Relaxed structures: P3121 GeO2(10-11) on P3121 Te(10-10)

3 cells of GeO2(10-11) on 4 of Te(10-10), with [2-1-1-3] along [1-21-3]; the film is strained by +3.7% and −2.0% in the plane and −0.2% along its normal. The learned potential PET-MAD placed the film on the substrate, for up to three pairs of terminations. DFT then relaxed up to 6 Å on each side of the interface, with the rest of the substrate held and the rest of the film rigid, and the same atoms of each slab alone.

The interface (54 Ge, 108 O and 72 Te atoms), relaxed in r2SCAN+rVV10:
234
Lattice="4.4666 5.9503 0 -13.3997 5.9503 0 0 0 56" pbc="T T F"
Te -10.651 5.838 6.511
Te -6.185 5.838 6.511
Te -1.718 5.838 6.511
Te 2.749 5.838 6.511
Te -3.398 1.902 7.423
Te 1.069 1.902 7.423
Te -7.864 7.852 7.423
Te -3.398 7.852 7.423
Te -6.116 3.876 8.535
Te -1.65 3.876 8.535
Te 2.817 3.876 8.535
Te -6.116 9.826 8.535
Te -12.827 5.936 10.431
Te -8.361 5.936 10.431
Te -3.894 5.936 10.431
Te 0.573 5.936 10.431
Te -1.185 1.983 11.444
Te -10.118 7.934 11.444
Te -5.651 7.934 11.444
Te -1.185 7.934 11.444
Te -8.341 3.967 12.47
Te -3.874 3.967 12.47
Te 0.592 3.967 12.47
Te -8.341 9.917 12.47
Te -10.574 5.95 14.286
Te -6.107 5.95 14.286
Te -1.641 5.95 14.286
Te 2.826 5.95 14.286
Te -3.418 1.983 15.313
Te 1.048 1.983 15.313
Te -7.885 7.934 15.313
Te -3.418 7.934 15.313
Te -6.107 3.967 16.339
Te -1.641 3.967 16.339
Te 2.826 3.967 16.339
Te -6.107 9.917 16.339
Te -12.807 5.95 18.155
Te -8.341 5.95 18.155
Te -3.874 5.95 18.155
Te 0.592 5.95 18.155
Te -1.185 1.983 19.181
Te -10.118 7.934 19.181
Te -5.651 7.934 19.181
Te -1.185 7.934 19.181
Te -8.341 3.967 20.207
Te -3.874 3.967 20.207
Te 0.592 3.967 20.207
Te -8.341 9.917 20.207
Te -10.574 5.95 22.023
Te -6.107 5.95 22.023
Te -1.641 5.95 22.023
Te 2.826 5.95 22.023
Te -3.418 1.983 23.049
Te 1.048 1.983 23.049
Te -7.885 7.934 23.049
Te -3.418 7.934 23.049
Te -6.147 4.024 24.09
Te -1.631 3.951 24.065
Te 2.785 3.979 24.062
Te -6.182 9.947 24.065
Te -3.736 5.907 25.799
Te 0.509 6.061 26.037
Te -8.807 6.019 26.091
Te 0.253 0.482 26.812
Te -1.585 7.84 26.756
Te -5.655 7.76 26.861
Te -10.719 7.777 27.242
Te -8.488 3.852 27.821
Te -8.233 9.981 27.981
Te -2.316 2.566 28.166
Te -4.55 4.364 28.171
Te 0.491 4.537 28.346
O 1.921 5.348 29.608
O -5.687 3.726 29.858
O -8.334 8.217 30.124
O 1.359 2.873 30.569
O -8.864 5.346 30.614
O -1.578 6.982 30.584
Ge -8.161 10.205 30.591
Ge -2.181 2.66 30.742
O -12.109 6.031 30.774
Ge -5.373 2.584 31.078
Ge 2.12 4.388 31.062
O -1.554 4.249 31.187
Ge -8.263 6.91 31.207
O -4.418 8.464 31.214
O -1.057 1.514 31.438
Ge 0.705 1.531 31.493
O -3.698 2.367 31.588
O -6.795 9.681 31.635
Ge -5.116 10.066 31.6
O -9.628 10.203 31.601
O -3.95 5.735 31.738
Ge -2.175 5.777 31.668
O -6.653 6.466 31.868
Ge -5.046 7.044 31.972
O 1.243 5.056 32.439
O -6.255 3.06 32.535
O -9.281 7.128 32.623
O 1.227 2.044 33.118
O -9.105 4.339 33.292
O -1.643 6.194 33.287
O -5.084 7.501 33.887
O -2.15 3.539 33.968
O -8.084 11.424 33.958
Ge 1.679 5.152 34.117
Ge -5.757 3.169 34.181
Ge -8.819 7.184 34.288
O -5.094 4.783 34.457
O 2.386 6.714 34.488
Ge -11.93 7.008 34.522
Ge -4.406 9.131 34.538
Ge -1.441 5.027 34.562
O -8.008 8.696 34.6
O 2.881 4.007 34.691
O -4.556 2.078 34.793
O -7.585 6.044 34.828
Ge -2.818 2.264 34.945
Ge -8.806 10.205 34.949
Ge -5.875 6.226 34.986
O 0.224 4.846 35.055
O -2.785 8.839 35.087
O -10.291 6.855 35.156
O 0.57 1.672 35.883
O -2.408 5.639 35.883
O -5.385 9.606 35.883
O -2.426 2.742 36.59
O -5.404 6.709 36.59
O -8.382 10.675 36.59
O -5.795 4.088 37.345
O 1.649 6.071 37.345
O -8.773 8.055 37.345
Ge 0.984 1.781 37.576
Ge -1.994 5.748 37.576
Ge -4.971 9.715 37.576
Ge -2.166 1.643 37.922
O 1.701 3.345 37.868
O -8.721 5.329 37.868
Ge -5.144 5.61 37.922
O -1.277 7.312 37.868
Ge -8.122 9.576 37.922
O -0.79 4.6 38.117
O -11.212 6.583 38.117
O -3.768 8.567 38.117
Ge 0.936 4.83 38.344
Ge -9.486 6.813 38.344
Ge -2.042 8.796 38.344
O -0.502 1.507 38.455
O -3.48 5.474 38.455
O -6.458 9.441 38.455
O -3.082 2.215 39.283
O -6.059 6.182 39.283
O -9.037 10.149 39.283
O -6.078 3.284 39.99
O 1.367 5.268 39.99
O -9.056 7.251 39.99
O 0.975 2.647 40.745
O -9.447 4.631 40.745
O -2.003 6.614 40.745
Ge -2.668 2.324 40.976
Ge -5.645 6.291 40.976
Ge -8.623 10.258 40.976
O -1.951 3.888 41.268
Ge 1.626 4.169 41.322
O -12.373 5.871 41.268
Ge -8.796 6.152 41.322
O -4.929 7.855 41.268
Ge -1.351 8.136 41.322
O -1.464 1.175 41.517
O -4.442 5.142 41.517
O -7.419 9.109 41.517
Ge 0.262 1.405 41.744
Ge -2.716 5.372 41.744
Ge -5.694 9.339 41.744
O -4.154 2.05 41.855
O -7.132 6.016 41.855
O -10.109 9.983 41.855
O 0.711 4.741 42.683
O -9.711 6.724 42.683
O -2.267 8.708 42.683
O 0.693 1.844 43.39
O -2.285 5.811 43.39
O -5.263 9.777 43.39
O -2.677 3.19 44.145
O -5.654 7.157 44.145
O -8.632 11.124 44.145
Ge -6.302 2.937 44.35
Ge 1.142 4.92 44.35
Ge -9.28 6.904 44.35
O -5.668 4.524 44.547
O 1.776 6.508 44.547
O -8.646 8.491 44.547
Ge -2.167 4.734 44.742
Ge -12.589 6.717 44.742
Ge -5.145 8.701 44.742
O 2.289 3.781 44.985
O -8.133 5.764 44.985
O -0.688 7.748 44.985
Ge -3.404 1.997 45.223
Ge -6.382 5.964 45.223
Ge -9.36 9.93 45.223
O -0.404 4.665 45.368
O -10.826 6.648 45.368
O -3.381 8.632 45.368
O -0.213 1.429 45.95
O -3.191 5.396 45.95
O -6.168 9.363 45.95
O -2.942 2.583 46.778
O -5.92 6.55 46.778
O -8.898 10.517 46.778
O -6.371 4.022 47.222
O 1.073 6.006 47.222
O -9.349 7.989 47.222
Ge -0.005 4.7 47.34
Ge -10.427 6.684 47.34
Ge -2.983 8.667 47.34
Ge 0.06 1.64 47.683
O 0.794 3.237 47.71
O -9.628 5.22 47.71
Ge -2.917 5.607 47.683
O -2.184 7.204 47.71
Ge -5.895 9.574 47.683
O -1.53 4.639 48.138
O -11.952 6.623 48.138
O -4.508 8.606 48.138
Ge -3.039 1.533 48.266
Ge -6.017 5.5 48.266
Ge -8.995 9.467 48.266
O -1.307 1.337 48.648
O -4.284 5.304 48.648
O -7.262 9.271 48.648
O -4.134 1.883 49.441
O -7.112 5.849 49.441
O -10.09 9.816 49.441

The strained slab of P3121 GeO2(10-11) alone (54 Ge and 108 O atoms), relaxed in r2SCAN+rVV10:
162
Lattice="4.4666 5.9503 0 -13.3997 5.9503 0 0 0 33.6" pbc="T T F"
O -4.006 2.543 7.265
O -8.276 8.779 7.444
O 1.863 6.183 7.465
O 1.454 3.144 7.671
O -8.895 5.681 7.7
O -12.259 6.143 7.751
O -1.597 6.696 7.782
Ge -2.506 2.055 8.225
O -1.963 3.869 8.203
Ge -8.265 7.255 8.326
O -4.488 8.73 8.251
Ge -8.196 10.441 8.298
Ge 1.986 4.716 8.366
Ge -0.592 7.904 8.54
Ge 0.776 1.775 8.566
Ge -2.342 5.436 8.741
Ge -9.478 4.408 8.763
O -4.087 5.849 8.779
O -6.647 6.782 8.834
O -0.909 1.66 8.876
Ge -5.007 7.266 9.034
O -9.763 10.396 9.036
O -6.695 10.096 9.149
O -3.636 1.725 9.617
O -6.102 2.987 9.563
O 1.017 4.817 9.831
O -9.258 7.279 9.755
O 1.491 2.02 10.172
O -1.743 6.008 10.323
O -8.84 4.491 10.404
O -5.078 7.639 10.962
O -2.179 3.493 11.113
O -8.22 11.519 11.084
Ge -5.74 3.222 11.254
Ge 1.578 5.124 11.436
Ge -8.826 7.277 11.439
O -5.123 4.875 11.456
Ge -11.931 7.05 11.634
Ge -4.379 9.245 11.649
Ge -1.491 4.981 11.702
O -8.05 8.812 11.7
O 2.34 6.66 11.768
O 2.803 3.985 11.98
O -7.553 6.184 11.954
O -4.654 2.173 12.109
Ge -2.898 2.238 12.071
Ge -5.837 6.316 12.071
Ge -8.894 10.284 12.094
O -2.768 8.915 12.166
O -10.288 6.813 12.26
O 0.122 4.859 12.367
O 0.567 1.732 12.991
O -2.41 5.699 12.991
O -5.388 9.666 12.991
O -2.429 2.801 13.697
O -5.407 6.768 13.697
O -8.384 10.735 13.697
O -5.798 4.148 14.453
O 1.646 6.131 14.453
O -8.776 8.115 14.453
Ge 0.981 1.841 14.684
Ge -1.996 5.808 14.684
Ge -4.974 9.775 14.684
Ge -2.169 1.702 15.03
O 1.698 3.405 14.976
O -8.724 5.388 14.976
Ge -5.147 5.669 15.03
O -1.28 7.372 14.976
Ge -8.124 9.636 15.03
O -0.793 4.659 15.225
O -11.215 6.643 15.225
O -3.77 8.626 15.225
Ge -6.511 2.906 15.452
Ge 0.933 4.889 15.452
Ge -9.489 6.873 15.452
O -0.505 1.567 15.563
O -3.483 5.533 15.563
O -6.461 9.5 15.563
O -3.085 2.275 16.391
O -6.062 6.242 16.391
O -9.04 10.208 16.391
O -6.081 3.344 17.098
O 1.364 5.328 17.098
O -9.058 7.311 17.098
O 0.972 2.707 17.853
O -9.45 4.69 17.853
O -2.006 6.674 17.853
Ge -2.671 2.384 18.084
Ge -5.648 6.351 18.084
Ge -8.626 10.318 18.084
O -1.954 3.948 18.376
Ge 1.624 4.229 18.43
O -12.376 5.931 18.376
Ge -8.799 6.212 18.43
O -4.932 7.915 18.376
Ge -1.354 8.195 18.43
O -1.467 1.235 18.625
O -4.444 5.202 18.625
O -7.422 9.169 18.625
Ge 0.259 1.465 18.852
Ge -2.719 5.432 18.852
Ge -5.696 9.399 18.852
O -4.157 2.109 18.963
O -7.134 6.076 18.963
O -10.112 10.043 18.963
O 0.708 4.801 19.791
O -9.714 6.784 19.791
O -2.27 8.768 19.791
O 0.69 1.903 20.498
O -2.288 5.87 20.498
O -5.266 9.837 20.498
O -2.679 3.25 21.253
O -5.657 7.217 21.253
O -8.635 11.184 21.253
Ge -6.305 2.997 21.458
Ge 1.139 4.98 21.458
Ge -9.283 6.964 21.458
O -5.671 4.584 21.655
O 1.773 6.568 21.655
O -8.649 8.551 21.655
Ge -2.17 4.793 21.849
Ge -12.592 6.777 21.849
Ge -5.148 8.76 21.849
O 2.287 3.841 22.093
O -8.135 5.824 22.093
O -0.691 7.808 22.093
Ge -3.407 2.056 22.331
Ge -6.385 6.023 22.331
Ge -9.363 9.99 22.331
O -0.406 4.725 22.476
O -10.828 6.708 22.476
O -3.384 8.692 22.476
O -0.216 1.489 23.058
O -3.193 5.456 23.058
O -6.171 9.423 23.058
O -2.945 2.643 23.886
O -5.923 6.61 23.886
O -8.9 10.577 23.886
O -6.374 4.082 24.33
O 1.07 6.065 24.33
O -9.352 8.049 24.33
Ge -0.008 4.76 24.448
Ge -10.43 6.744 24.448
Ge -2.986 8.727 24.448
Ge 0.057 1.7 24.791
O 0.791 3.297 24.818
O -9.631 5.28 24.818
Ge -2.92 5.667 24.791
O -2.187 7.263 24.818
Ge -5.898 9.634 24.791
O -1.533 4.699 25.245
O -11.955 6.682 25.245
O -4.511 8.666 25.245
Ge -3.042 1.593 25.374
Ge -6.02 5.56 25.374
Ge -8.997 9.526 25.374
O -1.309 1.397 25.756
O -4.287 5.364 25.756
O -7.265 9.331 25.756
O -4.137 1.942 26.549
O -7.115 5.909 26.549
O -10.093 9.876 26.549
